Relaxed structures from a DFT study of these cases:
- the reaction Si* + F* + Hhfac(g) → Si(hfac)* + HF(g) at a top Si atom (originally bonded to 3 O and 1 F) on amorphous SiO2 with 4.1 F per nm²
- a top Si atom (originally bonded to 3 O and 1 F) carrying 1 hfac (the surface has 1 F fewer) on amorphous SiO2 with 4.1 F per nm²

They can include metastable forms and reference structures, such as a clean host or a free molecule. Learned potentials proposed many of the starting structures, and made any amorphous part.

A slab (C5F11H7O56Si29), relaxed in r2SCAN+rVV10 with the first 43 atoms held:
108
Lattice="12.0481 0 0 -0.1842 12.0409 0 0 0 30" pbc="T T F"
H 6.495 8.504 6
H 1.397 2.37 6.221
H 5.891 4.253 6.189
H 11.44 11.547 6.235
O 0.269 11.591 6.618
O 0.771 2.226 6.933
O 8.161 3.645 7.092
H 10.633 4.226 7.212
Si 6.606 3.958 7.436
Si 6.571 8.685 7.449
Si 0.771 0.764 7.654
O 7.192 10.182 7.744
H 2.94 4.14 7.884
Si 9.444 3.98 8.027
O 5.941 2.668 8.148
O 7.549 7.546 8.092
O 5.076 8.57 8.086
O 2.237 0.405 8.21
O 6.488 5.182 8.481
O 9.145 0.083 8.704
O 11.695 0.874 8.784
O 9.067 5.368 8.81
O 3.884 10.753 8.875
O 9.703 2.679 8.951
Si 7.654 6.183 8.968
Si 7.948 10.878 9.001
Si 3.326 0.06 9.346
Si 10.2 1.178 9.301
Si 2.994 4.342 9.335
Si 4.285 9.267 9.312
Si 5.335 2.545 9.649
O 8.806 9.659 9.647
O 4.435 1.199 9.654
O 2.707 5.875 9.705
O 2.968 8.441 9.835
O 4.384 3.811 9.963
O 1.833 3.47 10.075
O 6.863 11.426 10.101
O 7.36 6.45 10.524
O 5.329 9.28 10.562
Si 2.962 7.071 10.73
O 2.308 11.819 10.685
O 6.532 2.605 10.753
O 10.304 1.112 10.918
Si 9.237 9.628 11.226
O 11.567 3.373 11.364
O 4.442 6.922 11.373
Si 1.132 3.306 11.512
O 8.927 3.239 11.631
O 9.23 8.071 11.606
O 10.676 10.277 11.574
Si 7.01 11.509 11.711
Si 10.334 2.459 11.841
O 1.755 7.087 11.808
Si 7.999 7.057 11.884
Si 5.269 8.237 11.856
Si 7.545 2.477 11.973
Si 2.1 0.361 12.149
O 7.834 0.888 12.125
O 1.572 1.885 12.119
O 8.086 10.37 12.109
O 1.555 4.534 12.475
O 6.709 7.844 12.482
O 5.599 11.347 12.476
O 0.706 11.498 12.738
Si 1.063 6.033 12.834
O 11.489 6.139 12.763
O 8.733 6.004 12.869
O 4.362 8.839 13.045
Si 11.35 10.739 12.988
O 3.434 0.373 13.072
O 10.463 2.085 13.401
O 7.019 2.946 13.427
Si 10.144 6.094 13.678
Si 4.651 11.9 13.687
O 10.264 11.592 13.838
O 11.653 9.408 13.855
O 1.592 6.365 14.319
O 5.683 0.971 14.486
Si 9.972 0.964 14.454
F 10.204 4.78 14.543
Si 4.249 9.15 14.616
Si 6.991 1.898 14.674
O 10.167 7.372 14.667
O 8.386 1.066 14.785
O 4.284 10.748 14.76
Si 11.141 8.572 15.136
O 2.909 8.527 15.245
F 7.238 5.532 15.345
O 4.604 5.897 15.322
F 5.5 8.592 15.39
Si 1.821 7.377 15.538
F 10.737 1.201 15.803
O 0.398 8.037 15.918
F 6.794 2.699 16.003
F 10.322 9.485 16.111
C 5.16 6.087 16.381
C 6.701 5.921 16.495
O 2.281 6.504 16.844
F 7.27 7.083 16.858
F 6.999 5.019 17.445
C 4.533 6.486 17.634
C 3.21 6.672 17.776
H 5.161 6.632 18.501
F 1.934 8.239 18.951
C 2.596 7.078 19.104
F 1.716 6.159 19.517
F 3.512 7.244 20.06

A slab (C5F11H7O56Si29), relaxed in r2SCAN+rVV10 with the first 43 atoms held:
108
Lattice="12.0481 0 0 -0.1842 12.0409 0 0 0 30" pbc="T T F"
H 6.495 8.504 6
H 1.397 2.37 6.221
H 5.891 4.253 6.189
H 11.44 11.547 6.235
O 0.269 11.591 6.618
O 0.771 2.226 6.933
O 8.161 3.645 7.092
H 10.633 4.226 7.212
Si 6.606 3.958 7.436
Si 6.571 8.685 7.449
Si 0.771 0.764 7.654
O 7.192 10.182 7.744
H 2.94 4.14 7.884
Si 9.444 3.98 8.027
O 5.941 2.668 8.148
O 7.549 7.546 8.092
O 5.076 8.57 8.086
O 2.237 0.405 8.21
O 6.488 5.182 8.481
O 9.145 0.083 8.704
O 11.695 0.874 8.784
O 9.067 5.368 8.81
O 3.884 10.753 8.875
O 9.703 2.679 8.951
Si 7.654 6.183 8.968
Si 7.948 10.878 9.001
Si 3.326 0.06 9.346
Si 10.2 1.178 9.301
Si 2.994 4.342 9.335
Si 4.285 9.267 9.312
Si 5.335 2.545 9.649
O 8.806 9.659 9.647
O 4.435 1.199 9.654
O 2.707 5.875 9.705
O 2.968 8.441 9.835
O 4.384 3.811 9.963
O 1.833 3.47 10.075
O 6.863 11.426 10.101
O 7.36 6.45 10.524
O 5.329 9.28 10.562
Si 2.962 7.071 10.73
O 2.308 11.819 10.685
O 6.532 2.605 10.753
O 10.302 1.105 10.918
Si 9.237 9.623 11.227
O 11.586 3.343 11.38
O 4.441 6.918 11.376
Si 1.152 3.301 11.524
O 8.935 3.235 11.632
O 9.223 8.065 11.608
O 10.676 10.261 11.586
Si 7.016 11.51 11.711
Si 10.339 2.447 11.848
O 1.749 7.089 11.8
Si 5.266 8.24 11.848
Si 7.99 7.056 11.886
Si 7.549 2.476 11.97
O 7.843 0.888 12.122
O 1.635 1.892 12.137
O 8.087 10.367 12.108
Si 2.111 0.347 12.161
O 1.552 4.545 12.479
O 6.699 7.842 12.485
O 5.609 11.354 12.481
O 11.467 6.138 12.736
O 0.686 11.513 12.732
Si 1.044 6.045 12.829
O 8.708 5.991 12.869
O 4.345 8.863 13.012
Si 11.343 10.739 12.999
O 3.426 0.288 13.11
O 10.455 2.078 13.409
O 7.014 2.946 13.42
Si 10.129 6.098 13.661
Si 4.672 11.872 13.712
O 10.245 11.588 13.838
O 11.655 9.42 13.886
O 1.54 6.402 14.316
O 5.671 0.981 14.493
Si 9.958 0.958 14.462
F 10.202 4.796 14.542
O 10.119 7.392 14.625
Si 4.201 9.12 14.59
Si 6.98 1.909 14.679
O 8.371 1.071 14.79
O 4.396 10.701 14.798
O 2.776 8.603 15.109
Si 11.089 8.576 15.141
F 5.327 8.348 15.375
Si 1.751 7.437 15.537
F 10.721 1.19 15.811
F 4.585 5.164 15.821
F 6.794 2.739 15.992
O 0.303 7.991 15.954
F 10.246 9.488 16.095
O 2.387 6.52 16.739
C 4.35 5.292 17.141
C 3.549 6.561 17.381
F 3.665 4.214 17.537
F 5.522 5.307 17.774
O 2.208 9.088 17.856
C 4.01 7.562 18.151
C 3.278 8.802 18.349
H 4.975 7.442 18.62
F 5.162 10.19 18.658
C 4.003 9.833 19.247
F 3.275 10.921 19.439
F 4.304 9.296 20.442

A slab (C5F11H7O56Si29), relaxed in r2SCAN+rVV10 with the first 43 atoms held:
108
Lattice="12.0481 0 0 -0.1842 12.0409 0 0 0 30" pbc="T T F"
H 6.495 8.504 6
H 1.397 2.37 6.221
H 5.891 4.253 6.189
H 11.44 11.547 6.235
O 0.269 11.591 6.618
O 0.771 2.226 6.933
O 8.161 3.645 7.092
H 10.633 4.226 7.212
Si 6.606 3.958 7.436
Si 6.571 8.685 7.449
Si 0.771 0.764 7.654
O 7.192 10.182 7.744
H 2.94 4.14 7.884
Si 9.444 3.98 8.027
O 5.941 2.668 8.148
O 7.549 7.546 8.092
O 5.076 8.57 8.086
O 2.237 0.405 8.21
O 6.488 5.182 8.481
O 9.145 0.083 8.704
O 11.695 0.874 8.784
O 9.067 5.368 8.81
O 3.884 10.753 8.875
O 9.703 2.679 8.951
Si 7.654 6.183 8.968
Si 7.948 10.878 9.001
Si 3.326 0.06 9.346
Si 10.2 1.178 9.301
Si 2.994 4.342 9.335
Si 4.285 9.267 9.312
Si 5.335 2.545 9.649
O 8.806 9.659 9.647
O 4.435 1.199 9.654
O 2.707 5.875 9.705
O 2.968 8.441 9.835
O 4.384 3.811 9.963
O 1.833 3.47 10.075
O 6.863 11.426 10.101
O 7.36 6.45 10.524
O 5.329 9.28 10.562
Si 2.962 7.071 10.73
O 2.308 11.819 10.685
O 6.532 2.605 10.753
O 10.303 1.107 10.918
Si 9.24 9.624 11.222
O 11.589 3.343 11.381
O 4.439 6.921 11.381
Si 1.155 3.296 11.524
O 8.936 3.238 11.633
O 9.228 8.068 11.607
O 10.679 10.275 11.555
Si 7.02 11.51 11.711
Si 10.34 2.448 11.848
O 1.746 7.084 11.798
Si 7.993 7.061 11.886
Si 5.264 8.244 11.854
Si 7.551 2.477 11.969
O 7.845 0.889 12.119
O 1.636 1.888 12.14
O 8.092 10.369 12.107
Si 2.112 0.341 12.163
O 1.558 4.538 12.484
O 6.702 7.848 12.482
O 5.613 11.352 12.481
O 11.464 6.12 12.727
O 0.689 11.505 12.733
Si 1.037 6.037 12.82
O 8.708 6.008 12.882
O 4.349 8.859 13.026
Si 11.339 10.733 12.976
O 3.428 0.284 13.113
O 10.461 2.072 13.406
O 7.016 2.943 13.421
Si 10.135 6.072 13.67
Si 4.675 11.866 13.714
O 11.616 9.396 13.84
O 10.242 11.58 13.818
O 1.53 6.397 14.312
Si 9.959 0.946 14.449
O 5.672 0.981 14.494
F 10.18 4.73 14.487
Si 4.19 9.116 14.607
Si 6.987 1.903 14.676
O 10.176 7.34 14.665
O 8.375 1.06 14.783
O 4.401 10.7 14.802
O 2.745 8.633 15.102
Si 11.092 8.582 15.135
F 5.294 8.339 15.409
Si 1.732 7.445 15.514
F 10.734 1.165 15.796
F 4.747 5.348 15.827
F 6.811 2.727 15.993
O 0.353 8.136 15.961
F 10.213 9.497 16.055
O 11.922 5.516 16.668
O 2.467 6.663 16.753
C 2.746 5.394 17.028
C 4.247 5.16 17.065
C 0.435 4.601 17.229
C 1.874 4.406 17.288
F 4.553 3.923 17.453
H 2.265 3.446 17.591
F 10.385 3.527 17.557
F 0.112 2.338 17.94
F 4.849 6.025 17.883
C 11.63 3.569 18.009
F 11.603 3.929 19.306

A slab (C5F11H7O56Si29), relaxed in r2SCAN+rVV10 with the first 43 atoms held:
108
Lattice="12.0481 0 0 -0.1842 12.0409 0 0 0 30" pbc="T T F"
H 6.495 8.504 6
H 1.397 2.37 6.221
H 5.891 4.253 6.189
H 11.44 11.547 6.235
O 0.269 11.591 6.618
O 0.771 2.226 6.933
O 8.161 3.645 7.092
H 10.633 4.226 7.212
Si 6.606 3.958 7.436
Si 6.571 8.685 7.449
Si 0.771 0.764 7.654
O 7.192 10.182 7.744
H 2.94 4.14 7.884
Si 9.444 3.98 8.027
O 5.941 2.668 8.148
O 7.549 7.546 8.092
O 5.076 8.57 8.086
O 2.237 0.405 8.21
O 6.488 5.182 8.481
O 9.145 0.083 8.704
O 11.695 0.874 8.784
O 9.067 5.368 8.81
O 3.884 10.753 8.875
O 9.703 2.679 8.951
Si 7.654 6.183 8.968
Si 7.948 10.878 9.001
Si 3.326 0.06 9.346
Si 10.2 1.178 9.301
Si 2.994 4.342 9.335
Si 4.285 9.267 9.312
Si 5.335 2.545 9.649
O 8.806 9.659 9.647
O 4.435 1.199 9.654
O 2.707 5.875 9.705
O 2.968 8.441 9.835
O 4.384 3.811 9.963
O 1.833 3.47 10.075
O 6.863 11.426 10.101
O 7.36 6.45 10.524
O 5.329 9.28 10.562
Si 2.962 7.071 10.73
O 2.308 11.819 10.685
O 6.532 2.605 10.753
O 10.304 1.108 10.918
Si 9.239 9.625 11.223
O 11.589 3.345 11.381
O 4.438 6.922 11.383
Si 1.154 3.297 11.524
O 8.936 3.238 11.631
O 9.227 8.069 11.607
O 10.678 10.274 11.557
Si 7.019 11.511 11.711
Si 10.34 2.45 11.847
O 1.744 7.083 11.796
Si 7.993 7.06 11.886
Si 5.264 8.245 11.855
Si 7.551 2.478 11.969
O 7.846 0.89 12.12
O 1.632 1.887 12.139
O 8.091 10.37 12.108
Si 2.111 0.341 12.162
O 1.561 4.537 12.485
O 6.702 7.847 12.483
O 5.612 11.355 12.479
O 11.467 6.12 12.737
O 0.688 11.504 12.734
Si 1.041 6.036 12.822
O 8.71 6.006 12.879
O 4.351 8.863 13.026
Si 11.337 10.734 12.978
O 3.427 0.287 13.111
O 10.461 2.074 13.406
O 7.018 2.948 13.42
Si 10.134 6.072 13.673
Si 4.675 11.87 13.711
O 11.614 9.398 13.846
O 10.239 11.582 13.818
O 1.543 6.397 14.311
Si 9.957 0.949 14.449
O 5.672 0.985 14.489
F 10.175 4.732 14.493
Si 4.174 9.126 14.603
Si 6.985 1.908 14.675
O 10.167 7.343 14.665
O 8.374 1.066 14.786
O 4.402 10.706 14.8
Si 11.087 8.582 15.137
O 2.716 8.66 15.079
F 5.256 8.335 15.423
Si 1.731 7.453 15.508
F 10.733 1.164 15.796
F 4.826 5.395 15.873
F 6.801 2.732 15.991
O 0.344 8.123 15.963
F 10.214 9.498 16.061
O -0.052 5.49 16.644
O 2.505 6.702 16.741
C 4.321 5.26 17.116
C 2.814 5.45 17.052
C 0.523 4.596 17.226
C 1.965 4.443 17.32
F 10.485 3.502 17.554
F 4.657 4.053 17.572
H 2.378 3.503 17.655
F 0.225 2.317 17.887
F 4.891 6.183 17.893
C 11.734 3.542 17.992
F 11.719 3.87 19.298
